Relaxed surfaces of Er2Ga3Pt9 (Cmcm)

Miller indices refer to the conventional cell with roughly a = 13.0 Å, b = 7.5 Å, c = 9.2 Å. A slab's termination, or an adsorbate's site, needn't be the most stable one. Unless it was free, the lattice is the bulk crystal's, which may come from another functional.

A (001) slab (8 Er, 12 Ga and 36 Pt atoms), relaxed in r2SCAN with the first 31 atoms held:
56
Lattice="7.6366 0 0 -3.8183 6.6821 0 0 0 33.4637" pbc="T T F"
Pt 2.542 0 12.223
Pt 6.342 2.211 12.173
Pt 2.523 4.471 12.173
Ga 0 0 12.877
Ga 3.818 2.411 12.877
Ga 0 4.271 12.877
Pt 5.094 0 13.53
Pt 1.295 2.211 13.58
Pt -2.523 4.471 13.58
Pt 0.933 0 15.143
Pt 3.412 1.448 15.143
Er 6.342 2.177 15.143
Er 2.524 4.505 15.143
Pt -0.406 5.234 15.143
Pt 1.295 2.211 16.707
Pt -2.523 4.471 16.707
Pt 5.094 0 16.757
Ga 0 0 17.41
Ga 3.818 2.411 17.41
Ga 0 4.271 17.41
Pt 2.542 0 18.064
Pt 6.342 2.211 18.113
Pt 2.523 4.471 18.113
Pt 6.704 0 19.677
Pt 4.225 1.448 19.677
Er 1.295 2.177 19.677
Er -2.524 4.505 19.677
Pt 0.406 5.234 19.677
Pt 6.342 2.211 21.24
Pt 2.523 4.471 21.24
Pt 2.542 0 21.29
Pt 1.255 2.217 7.898
Pt 5.073 4.465 7.898
Ga 0.154 0 8.306
Ga 3.723 2.391 8.311
Ga -0.096 4.291 8.311
Pt 2.705 0 8.883
Pt 6.266 2.1 8.935
Pt 2.447 4.582 8.935
Pt 6.712 0 10.58
Pt 4.232 1.438 10.601
Er 1.292 2.181 10.611
Er -2.526 4.501 10.611
Pt 0.413 5.244 10.601
Ga 3.799 2.386 21.943
Ga -0.019 4.296 21.943
Ga 0.011 0 21.963
Pt 5.101 0 22.549
Pt 1.228 2.206 22.694
Pt 5.046 4.476 22.694
Er -1.266 2.347 24.132
Er 2.553 4.335 24.132
Pt 3.309 1.396 24.158
Pt -0.509 5.286 24.158
Pt 0.756 0 24.306
Pt 5.529 0 25.184
